Relaxed crystal structures

CaC2 (C2/m), relaxed in r2SCANh:
{"group": "C2/m", "cell": {"a": 7.184, "b": 3.826, "c": 7.378, "beta": 107.08}, "sites": [["Ca", "4i", 0.2036, 0, 0.2463], ["C", "4i", 0.0791, 0, 0.5639], ["C", "4i", 0.4512, 0, 0.0573]]}

Ca11ThC24 (Pm), relaxed in r2SCANh:
{"group": "Pm", "cell": {"a": 7.27, "b": 11.483, "c": 7.239, "beta": 107.38}, "sites": [["Th", "1a", 0.199, 0, 0.2343], ["Ca", "1a", 0.7892, 0, 0.7483], ["C", "1a", 0.0808, 0, 0.5542], ["C", "1a", 0.9143, 0, 0.4359], ["C", "1a", 0.4442, 0, 0.0492], ["C", "1a", 0.5562, 0, 0.9454], ["Ca", "2c", 0.2043, 0.3378, 0.2445], ["Ca", "2c", 0.7966, 0.3331, 0.7562], ["C", "2c", 0.0809, 0.3314, 0.5616], ["C", "2c", 0.9199, 0.3332, 0.437], ["C", "2c", 0.4463, 0.3335, 0.0537], ["C", "2c", 0.5517, 0.3329, 0.9451], ["Ca", "1b", 0.7038, 0.5, 0.2445], ["Ca", "1b", 0.2956, 0.5, 0.7547], ["C", "1b", 0.5815, 0.5, 0.5639], ["C", "1b", 0.4214, 0.5, 0.4382], ["C", "1b", 0.948, 0.5, 0.0544], ["C", "1b", 0.0513, 0.5, 0.9442], ["Ca", "2c", 0.7037, 0.1675, 0.2398], ["Ca", "2c", 0.2964, 0.1662, 0.7585], ["C", "2c", 0.5737, 0.1693, 0.5576], ["C", "2c", 0.415, 0.1618, 0.4289], ["C", "2c", 0.9479, 0.166, 0.0553], ["C", "2c", 0.0545, 0.1634, 0.9459]]}

Ca11ZnC24 (Pm), relaxed in r2SCANh:
{"group": "Pm", "cell": {"a": 7.174, "b": 11.508, "c": 7.381, "beta": 108.05}, "sites": [["Zn", "1a", 0.3186, 0, 0.2628], ["Ca", "1a", 0.7941, 0, 0.7639], ["C", "1a", 0.0637, 0, 0.5751], ["C", "1a", 0.9009, 0, 0.4501], ["C", "1a", 0.4414, 0, 0.0552], ["C", "1a", 0.5397, 0, 0.9434], ["Ca", "2c", 0.2077, 0.3285, 0.2476], ["Ca", "2c", 0.7957, 0.3365, 0.7569], ["C", "2c", 0.0836, 0.3331, 0.5624], ["C", "2c", 0.9218, 0.3357, 0.4361], ["C", "2c", 0.453, 0.3268, 0.0609], ["C", "2c", 0.5469, 0.3368, 0.9451], ["Ca", "1b", 0.7049, 0.5, 0.2421], ["Ca", "1b", 0.299, 0.5, 0.7518], ["C", "1b", 0.5791, 0.5, 0.5604], ["C", "1b", 0.4198, 0.5, 0.4301], ["C", "1b", 0.9579, 0.5, 0.0588], ["C", "1b", 0.0561, 0.5, 0.9458], ["Ca", "2c", 0.7156, 0.1678, 0.2499], ["Ca", "2c", 0.2864, 0.1661, 0.7538], ["C", "2c", 0.5558, 0.1849, 0.5551], ["C", "2c", 0.4202, 0.1359, 0.4316], ["C", "2c", 0.9449, 0.1691, 0.0525], ["C", "2c", 0.0435, 0.1704, 0.94]]}

Ca11ThC24 (C2/m), relaxed in r2SCANh:
{"group": "C2/m", "cell": {"a": 14.309, "b": 11.483, "c": 14.39, "beta": 101.51}, "sites": [["Th", "4i", 0.1146, 0, 0.1994], ["Ca", "4i", 0.1259, 0, 0.7093], ["Ca", "4i", 0.6225, 0, 0.4596], ["Ca", "4i", 0.6238, 0, 0.9596], ["C", "4i", 0.0238, 0, 0.0447], ["C", "4i", 0.0285, 0, 0.539], ["C", "4i", 0.5285, 0, 0.2884], ["C", "4i", 0.5296, 0, 0.7888], ["C", "4i", 0.2802, 0, 0.3481], ["C", "4i", 0.2808, 0, 0.8514], ["C", "4i", 0.7801, 0, 0.6], ["C", "4i", 0.7818, 0, 0.0997], ["Ca", "8j", 0.123, 0.3367, 0.2081], ["Ca", "8j", 0.1217, 0.3321, 0.7108], ["Ca", "8j", 0.6234, 0.3333, 0.4605], ["Ca", "8j", 0.6157, 0.3383, 0.9588], ["C", "8j", 0.0277, 0.3353, 0.0395], ["C", "8j", 0.028, 0.3335, 0.5393], ["C", "8j", 0.531, 0.3356, 0.2901], ["C", "8j", 0.5274, 0.3332, 0.788], ["C", "8j", 0.2813, 0.3317, 0.3503], ["C", "8j", 0.2838, 0.3361, 0.852], ["C", "8j", 0.782, 0.3339, 0.6017], ["C", "8j", 0.7812, 0.3276, 0.1019]]}

Ca11ZrC24 (C2/m), relaxed in r2SCANh:
{"group": "C2/m", "cell": {"a": 14.187, "b": 11.424, "c": 14.173, "beta": 100.5}, "sites": [["Zr", "4i", 0.1027, 0, 0.1857], ["Ca", "4i", 0.121, 0, 0.711], ["Ca", "4i", 0.6242, 0, 0.4607], ["Ca", "4i", 0.6304, 0, 0.9564], ["C", "4i", 0.0233, 0, 0.0455], ["C", "4i", 0.0274, 0, 0.5397], ["C", "4i", 0.5336, 0, 0.2855], ["C", "4i", 0.527, 0, 0.7903], ["C", "4i", 0.2831, 0, 0.346], ["C", "4i", 0.2795, 0, 0.8514], ["C", "4i", 0.7799, 0, 0.6032], ["C", "4i", 0.7835, 0, 0.0982], ["Ca", "8j", 0.1291, 0.3311, 0.2064], ["Ca", "8j", 0.1201, 0.3339, 0.7125], ["Ca", "8j", 0.6247, 0.3356, 0.4572], ["Ca", "8j", 0.6168, 0.3378, 0.9598], ["C", "8j", 0.0313, 0.3369, 0.0372], ["C", "8j", 0.0258, 0.3316, 0.5406], ["C", "8j", 0.54, 0.3448, 0.2836], ["C", "8j", 0.5213, 0.3372, 0.7923], ["C", "8j", 0.2847, 0.3318, 0.3484], ["C", "8j", 0.2874, 0.3657, 0.856], ["C", "8j", 0.7796, 0.3336, 0.6025], ["C", "8j", 0.7762, 0.316, 0.1081]]}

Ca11MoC24 (Pm), relaxed in r2SCAN:
{"group": "Pm", "cell": {"a": 7.128, "b": 11.428, "c": 7.243, "beta": 110.29}, "sites": [["Mo", "1a", 0.2104, 0, 0.2116], ["Ca", "1a", 0.7499, 0, 0.7503], ["C", "1a", 0.04, 0, 0.4062], ["C", "1a", 0.9404, 0, 0.5198], ["C", "1a", 0.3993, 0, 0.0386], ["C", "1a", 0.5126, 0, 0.9374], ["Ca", "2c", 0.2138, 0.3278, 0.2494], ["Ca", "2c", 0.79, 0.3287, 0.7545], ["C", "2c", 0.0831, 0.3471, 0.5575], ["C", "2c", 0.9199, 0.314, 0.4373], ["C", "2c", 0.4509, 0.3267, 0.0587], ["C", "2c", 0.5515, 0.3295, 0.9475], ["Ca", "1b", 0.7208, 0.5, 0.2559], ["Ca", "1b", 0.3098, 0.5, 0.7651], ["C", "1b", 0.5916, 0.5, 0.5639], ["C", "1b", 0.4238, 0.5, 0.432], ["C", "1b", 0.9559, 0.5, 0.0609], ["C", "1b", 0.0555, 0.5, 0.9486], ["Ca", "2c", 0.7013, 0.1564, 0.2409], ["Ca", "2c", 0.2619, 0.1629, 0.7303], ["C", "2c", 0.5317, 0.1806, 0.5353], ["C", "2c", 0.4029, 0.1198, 0.4076], ["C", "2c", 0.9468, 0.1544, 0.0565], ["C", "2c", 0.0501, 0.1571, 0.9456]]}

Ca11HfC24 (C2/m), relaxed in r2SCANh:
{"group": "I2/m", "cell": {"a": 14.169, "b": 11.403, "c": 14.154, "beta": 100.42}, "sites": [["Hf", "4i", 0.0989, 0, 0.186], ["Ca", "4i", 0.1238, 0, 0.7108], ["Ca", "4i", 0.6259, 0, 0.4607], ["Ca", "4i", 0.629, 0, 0.9553], ["C", "4i", 0.0226, 0, 0.0458], ["C", "4i", 0.0271, 0, 0.5399], ["C", "4i", 0.5269, 0, 0.2895], ["C", "4i", 0.5342, 0, 0.7859], ["C", "4i", 0.2787, 0, 0.3466], ["C", "4i", 0.2842, 0, 0.8508], ["C", "4i", 0.7836, 0, 0.6017], ["C", "4i", 0.7786, 0, 0.0981], ["Ca", "8j", 0.1282, 0.3324, 0.2066], ["Ca", "8j", 0.121, 0.3316, 0.7126], ["Ca", "8j", 0.6236, 0.3353, 0.9568], ["Ca", "8j", 0.6175, 0.3388, 0.461], ["C", "8j", 0.0297, 0.3339, 0.0383], ["C", "8j", 0.0264, 0.3348, 0.5404], ["C", "8j", 0.5381, 0.3472, 0.7824], ["C", "8j", 0.5236, 0.3382, 0.2934], ["C", "8j", 0.2841, 0.3336, 0.8515], ["C", "8j", 0.2907, 0.3687, 0.3526], ["C", "8j", 0.7816, 0.328, 0.101], ["C", "8j", 0.7732, 0.3185, 0.6119]]}

Ca11ZrC24 (P-1), relaxed in r2SCAN:
{"group": "P-1", "cell": {"a": 12.396, "b": 13.193, "c": 10.535, "alpha": 60.56, "beta": 124.69, "gamma": 88.66}, "sites": [["Zr", "2i", 0.155, 0.0583, 0.2686], ["Ca", "2i", 0.3229, 0.312, 0.2587], ["Ca", "2i", 0.4758, 0.5689, 0.2426], ["Ca", "2i", 0.6498, 0.8161, 0.2523], ["Ca", "2i", 0.8216, 0.0616, 0.2611], ["Ca", "2i", 0.9809, 0.3112, 0.2583], ["Ca", "2i", 0.1487, 0.5634, 0.2511], ["Ca", "2i", 0.3011, 0.8217, 0.2362], ["Ca", "2i", 0.4812, 0.0659, 0.2521], ["Ca", "2i", 0.6547, 0.3117, 0.2567], ["Ca", "2i", 0.8146, 0.568, 0.2458], ["Ca", "2i", 0.9842, 0.8183, 0.2462], ["C", "2i", 0.0421, 0.0096, 0.0614], ["C", "2i", 0.2371, 0.2196, 0.0735], ["C", "2i", 0.4024, 0.4659, 0.0622], ["C", "2i", 0.5653, 0.7247, 0.0553], ["C", "2i", 0.7353, 0.977, 0.0552], ["C", "2i", 0.9185, 0.2024, 0.0741], ["C", "2i", 0.0674, 0.4705, 0.0594], ["C", "2i", 0.2132, 0.7263, 0.0395], ["C", "2i", 0.3996, 0.9746, 0.0583], ["C", "2i", 0.5694, 0.2185, 0.0614], ["C", "2i", 0.7311, 0.4682, 0.058], ["C", "2i", 0.8987, 0.7278, 0.047], ["C", "2i", 0.4055, 0.9229, 0.4228], ["C", "2i", 0.6142, 0.1497, 0.4651], ["C", "2i", 0.756, 0.4132, 0.4419], ["C", "2i", 0.9252, 0.6629, 0.4398], ["C", "2i", 0.1013, 0.9228, 0.4417], ["C", "2i", 0.2573, 0.1592, 0.4334], ["C", "2i", 0.4335, 0.4072, 0.4517], ["C", "2i", 0.5823, 0.6668, 0.4339], ["C", "2i", 0.7654, 0.9114, 0.4577], ["C", "2i", 0.9263, 0.1534, 0.4596], ["C", "2i", 0.0927, 0.4079, 0.4465], ["C", "2i", 0.2526, 0.6643, 0.4368]]}

Ca11ZrC24 (C2/m), relaxed in r2SCANh:
{"group": "C2/m", "cell": {"a": 18.111, "b": 11.413, "c": 14.178, "beta": 129.63}, "sites": [["Ca", "4i", 0.1242, 0, 0.4135], ["Ca", "4i", 0.3717, 0, 0.3272], ["Ca", "4i", 0.374, 0, 0.8351], ["Ca", "8j", 0.1181, 0.1618, 0.1571], ["Ca", "8j", 0.1212, 0.3319, 0.4088], ["Ca", "8j", 0.1231, 0.1647, 0.6658], ["Ca", "8j", 0.128, 0.3329, 0.9209], ["Zr", "4i", 0.0999, 0, 0.9124], ["C", "4i", 0.0226, 0, 0.977], ["C", "4i", 0.0273, 0, 0.4874], ["C", "4i", 0.2155, 0, 0.8181], ["C", "4i", 0.2212, 0, 0.3194], ["C", "4i", 0.278, 0, 0.9316], ["C", "4i", 0.2839, 0, 0.4329], ["C", "4i", 0.4662, 0, 0.252], ["C", "4i", 0.4729, 0, 0.7627], ["C", "8j", 0.0246, 0.163, 0.2315], ["C", "8j", 0.0267, 0.335, 0.4865], ["C", "8j", 0.0297, 0.334, 0.9914], ["C", "8j", 0.0362, 0.1553, 0.7528], ["C", "8j", 0.2103, 0.1344, 0.0634], ["C", "8j", 0.2162, 0.1667, 0.5677], ["C", "8j", 0.2185, 0.3289, 0.3194], ["C", "8j", 0.2254, 0.3187, 0.8359]]}

BaCa11C24 (Pm), relaxed in r2SCANh:
{"group": "Pm", "cell": {"a": 7.231, "b": 11.657, "c": 7.485, "beta": 107.49}, "sites": [["Ba", "1a", 0.2295, 0, 0.2643], ["Ca", "1a", 0.8033, 0, 0.759], ["C", "1a", 0.0811, 0, 0.5849], ["C", "1a", 0.9272, 0, 0.4531], ["C", "1a", 0.5088, 0, 0.0756], ["C", "1a", 0.5457, 0, 0.9238], ["Ca", "2c", 0.203, 0.3404, 0.2422], ["Ca", "2c", 0.7906, 0.3343, 0.7496], ["C", "2c", 0.0794, 0.3312, 0.5667], ["C", "2c", 0.9246, 0.3396, 0.437], ["C", "2c", 0.4535, 0.3359, 0.0566], ["C", "2c", 0.5483, 0.3342, 0.9421], ["Ca", "1b", 0.7028, 0.5, 0.244], ["Ca", "1b", 0.2923, 0.5, 0.7524], ["C", "1b", 0.5771, 0.5, 0.5642], ["C", "1b", 0.4204, 0.5, 0.4362], ["C", "1b", 0.948, 0.5, 0.0519], ["C", "1b", 0.0435, 0.5, 0.938], ["Ca", "2c", 0.7172, 0.1713, 0.2552], ["Ca", "2c", 0.3016, 0.1704, 0.7594], ["C", "2c", 0.5891, 0.1592, 0.5673], ["C", "2c", 0.4409, 0.1986, 0.4513], ["C", "2c", 0.9507, 0.1756, 0.0534], ["C", "2c", 0.0515, 0.1726, 0.9443]]}

Ca12SiC23 (Pm), relaxed in r2SCANh:
{"group": "Pm", "cell": {"a": 7.297, "b": 11.613, "c": 7.381, "beta": 106.8}, "sites": [["Ca", "1a", 0.208, 0, 0.232], ["Ca", "1a", 0.7639, 0, 0.744], ["Si", "1a", 0.1021, 0, 0.5922], ["C", "1a", 0.8837, 0, 0.4432], ["C", "1a", 0.4652, 0, 0.0738], ["C", "1a", 0.5588, 0, 0.9573], ["Ca", "2c", 0.2248, 0.3321, 0.2773], ["Ca", "2c", 0.8149, 0.3361, 0.7825], ["C", "2c", 0.1024, 0.3343, 0.5956], ["C", "2c", 0.9466, 0.3333, 0.4688], ["C", "2c", 0.4737, 0.3361, 0.0917], ["C", "2c", 0.5744, 0.3442, 0.9815], ["Ca", "1b", 0.7343, 0.5, 0.281], ["Ca", "1b", 0.3156, 0.5, 0.7817], ["C", "1b", 0.5986, 0.5, 0.5885], ["C", "1b", 0.4402, 0.5, 0.4655], ["C", "1b", 0.9782, 0.5, 0.0898], ["C", "1b", 0.0721, 0.5, 0.9728], ["Ca", "2c", 0.7224, 0.1671, 0.2731], ["Ca", "2c", 0.3371, 0.1848, 0.8054], ["C", "2c", 0.5723, 0.1854, 0.5841], ["C", "2c", 0.4257, 0.155, 0.4579], ["C", "2c", 0.9557, 0.1708, 0.0638], ["C", "2c", 0.0671, 0.1679, 0.9631]]}
